Relaxed structures from a DFT study of these cases:
- an O vacancy with added NH near the interface of amorphous HfO2 on amorphous In2O3
- an O vacancy near the interface of amorphous HfO2 on amorphous In2O3

They can include metastable forms and reference structures, such as a clean host or a free molecule. Learned potentials proposed many of the starting structures, and made any amorphous part.

A periodic cell (HHf40In52NO157, charge +4), relaxed in HSE06:
251
Lattice="11 0 0 0 11 0 0 0 26.2338" pbc="T T T"
O 10.864 9.482 -0.002
Hf 7.742 8.094 0.23
Hf 5.662 5.403 0.286
O 9.545 7.167 0.297
O 5.786 9.421 0.322
O 10.979 4.515 0.37
In 1.819 5.593 0.448
O 3.929 6.318 0.455
In 9.812 0.209 0.636
O 1.034 0.834 0.56
O 7.716 0.851 0.746
O 2.709 3.615 0.977
In 4.125 8.233 1.134
O 2.686 9.68 1.09
In 5.721 0.302 1.422
In 0.741 2.87 1.374
O 6.606 7.009 1.532
O 3.79 1.242 1.602
O 8.643 9.352 1.695
In 10.784 8.294 1.836
O 9.901 1.951 1.914
In 7.926 2.801 1.995
O 1.545 7.15 1.964
O 5.609 4.55 2.082
In 2.108 0.16 2.419
O 6.12 1.984 2.649
In 4.219 3.056 2.654
O 0.963 4.687 2.876
O 8.246 4.641 3.141
O 0.282 10.099 3.054
O 4.291 7.49 3.177
O 1.337 1.931 3.289
In 6.453 6.019 3.334
In 7.541 9.321 3.394
O 5.662 10.249 3.385
In 10.173 5.365 3.585
In 2.417 6.389 3.635
O 10.092 7.444 3.693
In 10.311 1.491 3.956
O 8.279 1.927 4.075
O 3.463 4.546 4.11
O 7.207 7.615 4.427
O 2.773 10.561 4.537
In 6.364 1.049 4.639
O 4.357 2.087 4.619
In 1.585 3.59 4.597
In 4.233 9.01 4.601
O 10.393 3.471 4.887
In 0.881 9.568 4.981
O 7.857 10.413 5.131
In 8.148 3.752 5.177
O 2.316 7.958 5.161
O 6.286 5.163 5.267
O 1.155 5.568 5.497
In 9.013 7.61 5.545
O 10.86 0.497 5.684
O 9.147 5.569 5.701
In 4.747 3.826 5.772
In 3.33 0.958 6.114
O 6.707 2.635 6.141
O 1.943 2.599 6.376
O 10.456 8.917 6.425
O 5.311 0.17 6.458
O 4.848 8.297 6.464
In 9.177 10.669 6.66
In 10.705 4.775 6.835
In 2.417 6.638 6.848
In 5.965 6.584 6.762
O 4.096 5.427 7.108
O 7.687 8.109 7.11
O 4.305 2.594 7.45
In 6.155 9.604 7.514
In 0.551 1.634 7.559
O 2.124 10.976 7.637
O 10.016 3.056 7.733
In 6.161 1.704 7.972
O 1.486 4.979 8.15
O 7.68 0.124 8.151
O 10.371 0.13 8.401
O 1.46 7.621 8.382
In 0.577 9.426 8.525
In 3.031 3.719 8.564
O 9.581 5.869 8.573
O 6.532 6.204 8.703
In 8.176 7.499 9.077
O 7.135 3.065 9.206
O 1.71 2.193 9.443
O 6.368 8.946 9.427
O 4.927 0.864 9.544
In 9.119 3.771 9.488
In 0.45 6.149 9.526
In 2.923 0.435 9.589
O 9.741 8.868 9.674
In 8.891 0.051 9.923
In 6.233 4.733 10.023
O 4.326 3.88 10.265
O 1.658 9.976 10.286
O 10.766 4.485 10.594
O 9.547 1.927 10.693
In 5.494 7.892 10.882
O 3.477 7.256 11.137
In 0.556 2.669 11.215
O 7.814 7.48 11.23
In 5.148 2.08 11.253
O 7.924 4.461 11.355
O 0.499 7.04 11.383
O 5.702 5.956 11.682
In 1.955 8.529 11.707
O 3.334 1.13 11.782
In 9.685 8.271 11.765
O 8.869 10.297 11.912
O 6.865 1.312 12.005
In 3.736 5.309 12.011
O 1.998 4.195 12.059
H 3.454 0.291 12.268
In 8.377 2.737 12.45
O 5.5 9.354 12.506
In 0.181 5.376 12.775
In 7.619 6.014 12.762
O 0.834 1.454 12.924
O 4.647 3.434 13.028
O 3.271 9.624 13.022
O 10.223 3.6 13.068
O 0.264 9.039 13.11
In 7.171 10.588 13.157
O 9.506 6.801 13.345
N 4.471 8.998 13.379
In 2.797 2.533 13.474
In 10.311 10.844 13.469
O 9.084 1.453 14.001
O 7.196 3.493 14.229
O 3.916 5.873 14.162
O 1.458 3.768 14.539
O 6.479 6.176 14.507
O 8.879 9.389 14.521
O 0.795 6.337 14.578
O 3.574 1 14.687
Hf 10.971 2.487 14.712
Hf 5.384 4.258 14.831
In 2.231 10.408 14.821
Hf 4.686 7.783 15.016
Hf 10.482 7.914 15.049
O 6.801 0.304 15.06
O 0.419 0.398 15.226
Hf 2.349 5.398 15.541
O 1.288 8.706 15.549
Hf 7.867 2.139 15.678
O 9.551 3.479 15.733
O 6.425 8.428 15.682
O 3.601 3.767 15.86
O 3.835 9.595 16.051
Hf 4.89 0.531 16.223
O 9.225 6.359 16.184
O 5.863 2.511 16.275
O 3.364 7.047 16.387
Hf 8.091 9.937 16.422
Hf 7.277 6.75 16.493
O 9.087 0.718 16.567
O 0.807 2.341 16.684
O 5.774 5.297 16.659
O 10.001 9.105 16.807
Hf 9.354 4.595 17.36
O 1.733 4.938 17.373
Hf 2.253 8.478 17.369
O 6.279 10.625 17.421
Hf 0.033 0.679 17.464
O 3.623 1.065 17.634
O 7.977 3.11 17.572
Hf 2.527 3.001 17.683
O 7.794 8.273 17.734
O 1.453 10.303 17.858
Hf 6.209 3.926 18.031
O 0.684 7.382 18.054
O 7.664 5.544 18.243
O 4.37 3.368 18.532
O 10.611 4.378 18.801
Hf 9.972 8.524 18.839
O 8.533 10.261 18.781
O 10.043 1.521 19.048
O 1.482 1.569 18.978
O 3.174 8.979 19.14
Hf 6.593 9.609 19.109
O 5.834 7.787 19.347
Hf 2.916 0.067 19.408
Hf 1.216 5.747 19.358
O 2.12 3.8 19.625
O 3.139 6.207 19.551
O 9.01 7.171 19.898
O 4.977 10.638 19.894
O 6.105 4.414 20.066
Hf 0.225 2.853 20.158
Hf 7.127 6.35 20.248
O 10.535 9.854 20.224
Hf 8.934 0.517 20.433
Hf 4.087 3.587 20.52
Hf 4.017 7.616 20.478
O 7.209 1.731 20.605
O 0.448 7.373 20.552
O 3.678 1.614 20.77
O 7.213 10.174 21.031
O 0.29 4.838 21.166
O 1.936 10.671 21.219
O 8.433 5.059 21.257
O 9.586 2.391 21.361
Hf 5.633 0.704 21.527
O 5.459 6.618 21.476
Hf 0.844 9.017 21.714
Hf 7.445 3.427 21.841
Hf 9.901 6.456 21.831
O 1.098 2.389 21.989
O 3.196 4.642 21.956
O 7.793 7.498 22.015
O 2.766 8.018 21.998
O 5.371 2.787 22.13
O 9.336 0.037 22.372
O 10.009 8.441 22.614
O 4.263 10.867 22.73
Hf 2.487 1.008 22.816
Hf 8.051 9.486 22.884
Hf 1.329 4.376 22.991
O 0.711 6.421 23.111
O 6.441 4.751 23.154
Hf 10.235 1.702 23.293
Hf 6.417 6.779 23.369
O 6.784 0.279 23.508
O 8.217 2.748 23.532
Hf 4.434 4.338 23.599
O 6.149 8.807 23.621
O 0.834 0.536 23.846
O 2.999 2.766 23.801
O 1.15 8.986 23.802
O 9.316 6.189 23.908
O 4.515 6.385 23.916
O 10.779 3.568 23.98
Hf 2.595 7.261 23.969
O 2.487 5.166 24.484
Hf 5.023 10.265 24.536
Hf 10.466 7.814 24.673
O 8.585 8.943 24.779
O 3.158 0.395 24.856
O 9.346 1.067 25.025
O 3.506 8.854 24.963
Hf 7.42 1.708 25.09
In 9.416 4.617 25.266
O 6.907 6.539 25.351
O 5.01 3.802 25.472
Hf 1.73 10.112 25.502
O 5.493 1.052 25.6
O 1.255 7.284 25.562
In 3.566 2.198 25.864
O 7.825 3.576 26.191

A periodic cell (HHf40In52NO157, charge +4), relaxed in HSE06:
251
Lattice="11 0 0 0 11 0 0 0 26.2338" pbc="T T T"
Hf 5.341 5.426 0.101
O 10.942 4.484 0.306
O 9.543 7.209 0.325
Hf 7.784 8.19 0.284
O 5.785 9.472 0.3
O 1.077 0.856 0.521
In 9.797 0.2 0.624
O 3.733 6.449 0.551
O 7.698 0.865 0.725
In 1.66 5.647 0.656
O 2.703 3.655 0.963
O 2.66 9.686 1.108
In 4.191 8.345 1.211
In 5.733 0.36 1.414
In 0.722 2.862 1.354
O 3.791 1.272 1.582
O 8.728 9.497 1.699
O 9.907 1.924 1.883
In 7.957 2.823 1.936
O 5.568 4.751 1.946
In 10.691 8.416 1.913
O 6.803 7.574 1.975
O 1.332 7.173 2.146
In 2.118 0.193 2.422
O 6.105 2.107 2.586
In 4.229 3.136 2.597
O 0.883 4.663 2.797
O 8.278 4.671 3.082
O 0.285 10.172 3.107
O 4.224 7.612 3.219
O 1.303 1.937 3.287
In 6.577 6.008 3.285
In 7.482 9.121 3.379
O 5.679 10.281 3.364
In 10.176 5.455 3.594
In 2.446 6.489 3.703
O 9.793 7.515 3.679
In 10.271 1.433 3.94
O 8.263 1.969 3.992
O 3.418 4.579 4.049
In 1.546 3.615 4.547
O 2.772 10.621 4.532
In 6.401 1.028 4.583
O 4.351 2.101 4.562
In 4.256 9.111 4.673
O 7.035 7.541 4.756
O 10.375 3.477 4.886
In 0.899 9.661 5.043
O 7.957 10.416 4.966
In 8.152 3.74 5.148
O 6.28 5.042 5.147
O 2.324 8.036 5.228
O 1.117 5.629 5.427
O 10.767 0.491 5.712
In 4.715 3.816 5.709
O 9.128 5.59 5.693
In 8.992 7.637 5.654
In 3.328 1.008 6.095
O 6.737 2.576 6.111
O 5.291 0.139 6.396
O 1.91 2.646 6.363
In 5.927 6.597 6.536
O 4.819 8.333 6.535
O 10.538 8.888 6.451
In 9.057 10.533 6.7
In 10.692 4.785 6.809
In 2.392 6.681 6.861
O 4.084 5.46 6.987
O 7.902 8.555 7.239
O 4.298 2.611 7.405
In 0.474 1.626 7.487
O 2.09 0.004 7.588
In 6.052 9.65 7.631
O 9.988 3.092 7.737
In 6.161 1.742 7.942
O 1.469 5.017 8.1
O 7.601 0.169 8.225
O 10.31 0.134 8.377
O 6.651 6.203 8.432
O 1.47 7.647 8.424
In 2.969 3.697 8.5
In 0.523 9.43 8.504
O 9.571 5.926 8.559
In 8.137 7.561 9.099
O 7.078 3.113 9.213
O 1.665 2.204 9.402
In 2.879 0.458 9.548
O 4.897 0.861 9.484
In 9.08 3.821 9.476
In 0.436 6.167 9.517
O 6.178 8.894 9.507
O 9.72 8.917 9.715
In 8.885 0.092 9.936
In 6.191 4.854 9.877
O 4.314 3.91 10.175
O 1.626 9.997 10.256
O 10.745 4.504 10.578
O 9.513 1.973 10.688
In 5.182 7.935 10.921
O 3.239 7.112 11.014
In 5.167 2.124 11.167
In 0.531 2.681 11.188
O 7.781 7.535 11.228
O 7.861 4.503 11.321
O 0.396 7.045 11.383
O 5.638 6.008 11.564
O 3.353 1.15 11.73
In 1.859 8.521 11.655
In 9.642 8.296 11.789
O 8.884 10.334 11.934
O 6.849 1.323 11.989
O 1.971 4.141 12.041
In 3.704 5.249 11.959
H 3.482 0.294 12.185
In 8.354 2.787 12.44
In 7.575 6.063 12.707
In 0.146 5.391 12.767
O 3.319 9.584 12.849
O 0.826 1.46 12.897
N 4.519 8.777 12.888
O 4.66 3.444 12.975
O 10.213 3.61 13.066
O 0.281 9.05 13.117
In 7.259 10.688 13.223
In 2.807 2.52 13.437
O 9.471 6.822 13.369
In 10.347 10.867 13.468
O 5.52 9.457 13.571
O 9.075 1.461 13.981
O 3.936 5.879 14.094
O 7.208 3.514 14.222
O 1.483 3.769 14.534
O 6.461 6.244 14.467
O 0.804 6.339 14.558
O 8.907 9.411 14.553
O 3.568 0.995 14.657
Hf 10.994 2.501 14.703
In 2.268 10.362 14.75
Hf 5.394 4.283 14.799
Hf 4.783 7.856 14.897
O 6.872 0.347 15.135
Hf 10.488 7.918 15.054
O 0.474 0.399 15.206
Hf 2.392 5.426 15.502
O 1.311 8.692 15.553
Hf 7.901 2.163 15.689
O 9.581 3.504 15.73
O 3.636 3.783 15.822
O 6.445 8.402 15.829
O 3.916 9.597 15.895
Hf 4.925 0.534 16.188
O 9.263 6.38 16.209
O 5.895 2.52 16.274
O 3.45 7.084 16.301
Hf 7.3 6.746 16.522
Hf 8.123 9.96 16.467
O 9.141 0.734 16.562
O 5.835 5.267 16.628
O 0.827 2.341 16.675
O 10.047 9.135 16.828
Hf 0.095 0.646 17.437
Hf 9.384 4.603 17.37
O 1.804 4.963 17.355
Hf 2.297 8.431 17.36
O 6.267 10.593 17.431
O 3.668 1.052 17.61
Hf 2.556 2.997 17.645
O 8.019 3.106 17.588
O 7.87 8.246 17.799
O 1.552 10.282 17.814
Hf 6.242 3.917 18.024
O 0.724 7.381 18.087
O 7.684 5.533 18.266
O 4.395 3.366 18.502
O 10.659 4.364 18.788
Hf 9.959 8.495 18.83
O 8.527 10.271 18.76
O 1.523 1.537 18.95
O 10.094 1.472 19.033
O 3.212 8.913 19.15
Hf 6.597 9.572 19.111
Hf 2.949 0.024 19.381
Hf 1.259 5.728 19.374
O 5.855 7.742 19.411
O 2.143 3.77 19.595
O 3.191 6.161 19.601
O 9.053 7.117 19.923
O 4.99 10.606 19.888
Hf 0.259 2.818 20.134
O 6.113 4.405 20.074
O 10.538 9.804 20.217
Hf 7.136 6.329 20.299
Hf 8.95 0.497 20.407
Hf 4.099 3.555 20.485
O 7.217 1.698 20.577
O 0.505 7.327 20.616
Hf 4.05 7.567 20.557
O 3.694 1.582 20.758
O 7.224 10.137 21.018
O 0.332 4.814 21.158
O 1.966 10.609 21.195
O 9.598 2.369 21.326
O 8.452 5.027 21.285
Hf 5.647 0.669 21.517
O 5.491 6.594 21.614
Hf 0.861 8.981 21.739
Hf 7.471 3.381 21.82
Hf 9.906 6.436 21.846
O 3.218 4.611 21.921
O 1.108 2.344 21.963
O 7.817 7.482 22.017
O 5.389 2.765 22.114
O 2.781 7.915 22.084
O 9.343 0.008 22.342
O 10.023 8.422 22.636
O 4.275 10.811 22.7
Hf 2.504 0.967 22.786
Hf 8.055 9.466 22.878
Hf 1.333 4.344 22.988
O 6.504 4.689 23.209
O 0.56 6.33 23.234
Hf 10.242 1.652 23.265
O 6.782 0.223 23.466
O 8.236 2.673 23.488
Hf 4.454 4.293 23.533
Hf 6.61 6.693 23.502
O 6.191 8.723 23.673
O 0.845 0.469 23.798
O 2.987 2.736 23.771
O 1.173 8.907 23.835
O 10.766 3.53 23.939
O 9.075 6.212 23.934
Hf 2.637 7.221 24.076
O 4.682 6.269 24.184
O 2.546 5.154 24.397
Hf 5.047 10.232 24.52
Hf 10.463 7.792 24.706
O 3.168 0.361 24.816
O 8.603 8.964 24.79
O 9.351 1.01 24.993
O 3.532 8.829 24.992
Hf 7.422 1.677 25.07
In 9.393 4.57 25.197
O 4.952 3.722 25.43
Hf 1.739 10.098 25.504
O 5.491 1.033 25.552
O 6.839 6.577 25.634
O 1.249 7.233 25.606
In 3.5 2.161 25.846
O 7.869 3.488 26.118
O 10.888 9.481 26.214

A periodic cell (HHf40In52NO157, charge +3, net moment 1 μB), relaxed in HSE06:
251
Lattice="11 0 0 0 11 0 0 0 26.2338" pbc="T T T"
O 10.868 9.491 0.005
Hf 7.74 8.089 0.24
Hf 5.719 5.393 0.331
O 9.555 7.167 0.305
O 5.78 9.407 0.341
O 10.98 4.539 0.398
In 1.845 5.604 0.464
O 3.98 6.315 0.475
O 1.014 0.846 0.578
In 9.796 0.213 0.664
O 7.702 0.881 0.761
O 2.7 3.627 0.992
O 2.704 9.703 1.091
In 4.104 8.221 1.19
In 5.706 0.297 1.425
In 0.73 2.879 1.39
O 3.78 1.261 1.616
O 6.659 6.982 1.569
O 8.653 9.382 1.659
In 10.814 8.289 1.839
O 9.875 1.971 1.944
In 7.898 2.843 2.039
O 1.615 7.179 1.97
O 5.625 4.54 2.131
In 2.098 0.166 2.432
O 6.111 1.963 2.666
In 4.223 3.053 2.683
O 0.958 4.722 2.89
O 0.281 10.09 3.04
O 8.211 4.662 3.179
O 4.326 7.462 3.236
O 1.324 1.943 3.299
In 7.534 9.306 3.339
In 6.356 6.043 3.422
O 5.647 10.222 3.362
In 10.133 5.363 3.557
In 2.402 6.399 3.682
O 10.088 7.447 3.681
In 10.274 1.534 3.984
O 8.246 2.017 4.131
O 3.505 4.527 4.127
O 7.192 7.648 4.41
O 2.764 10.567 4.504
In 6.366 1.012 4.628
In 1.604 3.611 4.595
O 4.382 2.068 4.664
In 4.26 9.011 4.674
O 10.434 3.492 4.91
In 0.848 9.594 4.985
O 7.912 10.458 5.016
O 2.295 8.025 5.147
In 8.134 3.786 5.275
O 6.321 5.145 5.38
O 1.319 5.607 5.506
In 8.953 7.59 5.54
O 10.761 0.483 5.678
O 9.207 5.575 5.67
In 4.78 3.773 5.828
In 3.275 0.92 6.092
O 6.708 2.556 6.246
O 5.255 10.944 6.329
O 1.906 2.593 6.373
O 10.404 8.9 6.426
O 4.691 8.044 6.516
In 9.055 10.586 6.671
In 10.796 4.861 6.807
In 2.62 6.737 6.851
In 6.01 6.423 7.127
O 7.62 7.967 7.134
O 4.159 5.299 7.202
In 0.427 1.68 7.491
O 4.23 2.398 7.508
O 1.979 10.933 7.532
O 9.905 3.176 7.71
In 5.812 9.444 7.738
In 6.07 1.472 7.906
O 1.515 5.008 8.094
O 7.544 10.867 8.245
O 10.283 0.155 8.32
O 1.619 7.695 8.382
In 0.472 9.375 8.439
In 3.002 3.702 8.537
O 9.832 6.035 8.469
O 7.19 5.27 8.625
O 5.959 7.847 9.048
In 8.213 7.31 9.053
O 4.797 10.931 9.154
O 1.635 2.17 9.384
In 9.079 4.089 9.41
In 2.766 0.373 9.47
In 0.645 6.196 9.523
O 9.677 8.86 9.593
O 6.434 2.318 9.745
In 8.972 0.079 9.919
O 4.066 4.3 10.154
In 6.079 4.384 10.168
O 1.437 10.018 10.259
O 9.504 2.025 10.591
O 10.748 4.601 10.561
In 5.612 0.746 10.951
In 5.513 7.914 11.054
In 0.501 2.754 11.159
O 3.482 7.303 11.185
O 7.868 7.435 11.152
O 7.924 4.372 11.256
O 0.519 7.1 11.362
O 3.561 1.029 11.551
In 1.947 8.589 11.645
O 5.751 5.923 11.709
In 9.704 8.283 11.711
O 6.049 9.783 11.748
O 9.071 10.342 11.877
O 1.945 4.233 12.021
In 3.712 5.36 11.998
H 3.381 0.241 12.094
O 6.943 1.259 12.358
In 8.399 2.704 12.422
In 7.65 5.949 12.716
O 0.951 1.486 12.837
In 0.198 5.418 12.763
O 10.264 3.609 13.021
O 4.573 3.677 13.134
O 0.195 9.005 13.186
N 3.078 9.54 13.171
In 2.892 2.53 13.287
O 9.508 6.79 13.293
In 7.343 10.433 13.252
In 10.443 10.913 13.403
O 4.169 8.872 13.458
O 9.206 1.492 14.016
O 7.249 3.55 14.21
O 3.917 6.042 14.266
O 1.579 3.777 14.512
O 6.599 6.151 14.515
O 8.799 9.416 14.526
O 0.784 6.354 14.588
O 3.632 1.089 14.666
Hf 0.055 2.552 14.695
Hf 5.415 4.337 14.829
In 2.249 10.495 14.922
Hf 10.504 7.957 15.014
O 6.859 0.345 15.123
O 0.448 0.467 15.217
Hf 4.575 7.867 15.176
Hf 7.919 2.2 15.632
Hf 2.359 5.426 15.559
O 1.288 8.722 15.611
O 9.636 3.534 15.724
O 6.377 8.454 15.701
O 3.638 3.877 15.988
O 3.859 9.658 16.073
Hf 4.929 0.651 16.21
O 9.26 6.417 16.19
O 5.896 2.587 16.259
Hf 7.295 6.794 16.459
O 3.332 7.087 16.542
Hf 8.083 10.028 16.452
O 9.11 0.784 16.598
O 0.849 2.39 16.692
O 5.768 5.405 16.695
O 9.999 9.183 16.786
Hf 9.399 4.656 17.346
O 1.667 4.993 17.385
Hf 2.171 8.501 17.445
O 6.253 10.67 17.446
Hf 0.045 0.753 17.474
O 7.998 3.193 17.521
O 3.633 1.125 17.631
Hf 2.557 3.082 17.689
O 7.81 8.328 17.744
O 1.469 10.376 17.853
Hf 6.226 3.997 18.018
O 0.615 7.433 18.13
O 7.693 5.599 18.239
O 4.405 3.394 18.568
O 10.593 4.406 18.846
Hf 9.886 8.58 18.8
O 8.505 10.327 18.789
O 1.488 1.621 19.002
O 10.05 1.553 19.076
Hf 6.571 9.658 19.123
O 3.147 9.034 19.186
Hf 2.92 0.126 19.41
Hf 1.197 5.777 19.401
O 5.833 7.832 19.362
O 2.135 3.851 19.644
O 3.118 6.265 19.56
O 9.028 7.198 19.915
O 4.973 10.687 19.918
O 6.134 4.452 20.07
Hf 0.234 2.885 20.18
Hf 7.14 6.384 20.242
O 10.513 9.859 20.215
Hf 8.935 0.551 20.454
Hf 4.106 3.622 20.543
Hf 4.015 7.654 20.494
O 7.216 1.763 20.629
O 0.485 7.364 20.642
O 3.677 1.654 20.8
O 7.211 10.208 21.05
O 0.292 4.851 21.205
O 1.926 10.714 21.227
O 8.434 5.096 21.279
O 9.588 2.421 21.388
O 5.465 6.64 21.475
Hf 5.638 0.739 21.554
Hf 0.837 9.051 21.717
Hf 7.454 3.462 21.86
Hf 9.907 6.483 21.856
O 1.097 2.416 22.017
O 3.199 4.669 21.98
O 7.793 7.534 22.024
O 2.773 8.057 22.02
O 5.382 2.819 22.147
O 9.345 0.059 22.388
O 10.013 8.466 22.633
O 4.266 10.894 22.748
Hf 2.485 1.031 22.83
Hf 8.056 9.508 22.9
Hf 1.333 4.391 23.024
O 6.44 4.778 23.175
O 0.703 6.425 23.17
Hf 10.233 1.727 23.319
Hf 6.414 6.805 23.369
O 6.788 0.309 23.529
O 8.217 2.78 23.56
Hf 4.435 4.369 23.627
O 6.15 8.834 23.631
O 3 2.791 23.819
O 1.147 9.005 23.811
O 0.831 0.556 23.863
O 9.306 6.209 23.923
O 4.508 6.42 23.901
O 10.783 3.586 24.018
Hf 2.595 7.285 23.977
O 2.501 5.186 24.515
Hf 5.016 10.275 24.552
Hf 10.476 7.828 24.689
O 8.585 8.951 24.792
O 3.152 0.419 24.87
O 3.501 8.878 24.961
O 9.339 1.09 25.05
Hf 7.412 1.733 25.113
In 9.416 4.649 25.295
O 6.898 6.555 25.356
O 5.02 3.815 25.494
Hf 1.728 10.126 25.511
O 5.485 1.061 25.616
O 1.27 7.31 25.59
In 3.566 2.219 25.88
O 7.801 3.627 26.224

A periodic cell (HHf40In52NO157, charge +2), relaxed in HSE06:
251
Lattice="11 0 0 0 11 0 0 0 26.2338" pbc="T T T"
O 10.879 9.496 0.005
Hf 7.741 8.103 0.231
Hf 5.626 5.468 0.323
O 9.546 7.173 0.304
O 5.792 9.443 0.314
O 10.985 4.543 0.38
In 1.817 5.64 0.505
O 3.914 6.403 0.504
O 1.031 0.855 0.577
In 9.824 0.225 0.662
O 7.724 0.871 0.759
O 2.706 3.654 0.992
O 2.724 9.704 1.099
In 4.188 8.282 1.288
In 5.72 0.337 1.41
In 0.739 2.897 1.396
O 3.784 1.28 1.609
O 6.573 7.072 1.585
O 8.654 9.37 1.664
O 9.886 1.981 1.937
In 10.773 8.313 1.858
In 7.916 2.853 2.029
O 1.543 7.187 2.017
O 5.6 4.593 2.11
In 2.101 0.174 2.436
O 6.112 2.01 2.652
In 4.218 3.078 2.68
O 0.943 4.721 2.883
O 0.247 10.128 3.035
O 8.214 4.676 3.167
O 1.329 1.959 3.296
O 4.289 7.54 3.306
In 7.513 9.29 3.334
O 5.65 10.24 3.3
In 6.413 6.019 3.424
In 10.136 5.383 3.581
In 2.4 6.45 3.716
O 10.043 7.469 3.7
In 10.281 1.535 3.977
O 8.245 2.02 4.117
O 3.5 4.543 4.123
O 7.166 7.644 4.426
O 2.706 10.598 4.503
In 6.346 1.001 4.609
In 1.599 3.629 4.597
O 4.372 2.061 4.659
In 4.25 9.085 4.77
O 10.426 3.498 4.902
In 0.807 9.607 4.986
O 7.89 10.462 5.001
O 2.263 8.067 5.186
In 8.15 3.755 5.306
O 6.338 5.106 5.391
O 1.312 5.626 5.502
In 8.922 7.596 5.575
O 10.747 0.5 5.686
O 9.198 5.577 5.665
In 4.771 3.76 5.822
In 3.242 0.919 6.118
O 6.707 2.485 6.248
O 5.136 10.767 6.189
O 1.893 2.612 6.377
O 10.362 8.922 6.429
O 4.625 7.982 6.583
In 9.027 10.611 6.666
In 10.789 4.892 6.822
In 2.625 6.76 6.876
In 5.989 6.405 7.145
O 7.568 7.951 7.147
O 4.144 5.267 7.196
In 0.41 1.702 7.513
O 4.23 2.389 7.495
O 1.966 10.978 7.606
O 9.86 3.203 7.681
In 5.732 9.447 7.784
In 6.064 1.497 7.963
O 1.507 5.036 8.098
O 7.507 10.877 8.213
O 10.243 0.18 8.323
O 1.578 7.717 8.375
In 2.987 3.704 8.535
O 9.807 6.068 8.459
In 0.468 9.419 8.467
O 7.175 5.276 8.641
In 8.176 7.335 9.076
O 5.935 7.858 9.095
O 4.806 10.979 9.104
O 1.569 2.224 9.361
In 9.036 4.104 9.403
In 0.622 6.223 9.527
In 2.744 0.431 9.595
O 9.638 8.887 9.591
O 6.466 2.368 9.766
In 8.925 0.099 9.919
O 4.054 4.348 10.13
In 6.062 4.418 10.203
O 1.403 10.018 10.294
O 9.466 2.056 10.572
O 10.694 4.633 10.55
In 5.529 0.843 10.993
In 0.467 2.785 11.145
In 5.448 7.953 11.102
O 3.428 7.3 11.191
O 7.843 7.458 11.18
O 7.905 4.41 11.286
O 3.548 1.151 11.434
O 0.489 7.126 11.366
O 5.718 5.952 11.733
In 9.682 8.301 11.709
In 1.927 8.614 11.711
O 6.029 9.842 11.705
O 9.055 10.361 11.873
O 1.904 4.265 11.967
In 3.68 5.352 12.003
O 6.934 1.293 12.37
In 8.393 2.73 12.425
H 3.66 10.42 12.589
In 0.175 5.434 12.736
In 7.609 5.98 12.746
O 0.908 1.479 12.803
O 10.266 3.619 13.02
In 2.948 2.388 13.105
O 4.578 3.643 13.117
N 3.222 9.63 13.067
O 0.185 9.004 13.185
In 7.316 10.448 13.228
O 9.481 6.801 13.306
In 10.421 10.913 13.41
O 4.261 8.777 13.467
O 9.206 1.507 14.012
O 7.266 3.61 14.239
O 3.896 5.959 14.239
O 1.652 3.726 14.451
O 6.485 6.232 14.524
O 8.804 9.434 14.503
O 0.764 6.329 14.586
O 3.654 1.071 14.656
Hf 0.111 2.547 14.661
Hf 5.378 4.301 14.826
In 2.287 10.445 14.84
Hf 10.498 7.952 15.002
O 6.863 0.336 15.119
Hf 4.642 7.776 15.105
O 0.49 0.455 15.192
Hf 2.344 5.383 15.527
Hf 7.939 2.193 15.62
O 1.29 8.722 15.577
O 9.681 3.512 15.726
O 6.417 8.47 15.738
O 3.652 3.861 16.018
O 3.861 9.628 16.068
Hf 4.928 0.61 16.195
O 9.24 6.395 16.176
O 5.909 2.565 16.254
Hf 8.08 10.004 16.438
Hf 7.292 6.792 16.488
O 3.338 7.057 16.476
O 9.126 0.761 16.581
O 0.886 2.38 16.675
O 5.786 5.378 16.699
O 9.989 9.135 16.765
Hf 9.415 4.64 17.331
Hf 0.067 0.75 17.444
O 1.67 4.975 17.374
Hf 2.226 8.504 17.386
O 8.021 3.177 17.512
O 6.27 10.663 17.454
O 3.644 1.097 17.631
Hf 2.583 3.066 17.68
O 7.827 8.309 17.776
O 1.453 10.35 17.865
Hf 6.243 3.97 18.011
O 0.658 7.432 18.108
O 7.706 5.578 18.252
O 4.43 3.36 18.575
O 10.607 4.402 18.84
Hf 9.923 8.567 18.796
O 8.53 10.316 18.783
O 1.506 1.609 18.997
O 10.071 1.545 19.058
Hf 6.593 9.644 19.118
O 3.166 9.013 19.165
Hf 2.93 0.107 19.398
Hf 1.219 5.775 19.374
O 5.845 7.816 19.366
O 2.153 3.845 19.636
O 3.146 6.24 19.565
O 9.054 7.185 19.912
O 4.982 10.663 19.922
O 6.146 4.444 20.073
Hf 0.254 2.88 20.164
Hf 7.155 6.375 20.237
O 10.523 9.852 20.224
Hf 8.96 0.541 20.438
Hf 4.119 3.614 20.54
Hf 4.028 7.645 20.491
O 7.231 1.754 20.62
O 0.503 7.366 20.626
O 3.692 1.644 20.796
O 7.228 10.202 21.042
O 0.312 4.854 21.195
O 1.944 10.701 21.227
O 8.447 5.091 21.283
O 9.61 2.412 21.371
Hf 5.651 0.729 21.542
O 5.479 6.635 21.489
Hf 0.853 9.043 21.717
Hf 7.465 3.452 21.849
Hf 9.924 6.479 21.844
O 1.117 2.415 22.008
O 3.217 4.668 21.981
O 7.807 7.534 22.015
O 2.789 8.039 22.025
O 5.395 2.811 22.144
O 9.357 0.056 22.38
O 10.024 8.462 22.631
O 4.28 10.897 22.745
Hf 2.503 1.029 22.824
Hf 8.064 9.508 22.89
Hf 1.347 4.397 23.017
O 6.458 4.766 23.179
O 0.703 6.426 23.171
Hf 10.253 1.721 23.303
Hf 6.447 6.793 23.373
O 6.803 0.293 23.52
O 8.235 2.762 23.54
Hf 4.449 4.368 23.625
O 6.163 8.822 23.633
O 3.017 2.79 23.819
O 1.154 8.999 23.812
O 0.85 0.552 23.852
O 9.297 6.214 23.918
O 4.542 6.412 23.946
O 10.793 3.585 24.001
Hf 2.613 7.285 23.991
O 2.511 5.192 24.507
Hf 5.032 10.278 24.551
Hf 10.481 7.83 24.686
O 8.591 8.954 24.789
O 3.165 0.423 24.876
O 3.509 8.895 24.935
O 9.366 1.076 25.037
Hf 7.444 1.725 25.107
In 9.423 4.641 25.276
O 6.904 6.548 25.379
O 5.005 3.853 25.512
Hf 1.752 10.116 25.515
O 5.502 1.089 25.599
O 1.272 7.318 25.591
In 3.566 2.232 25.881
O 7.854 3.576 26.202
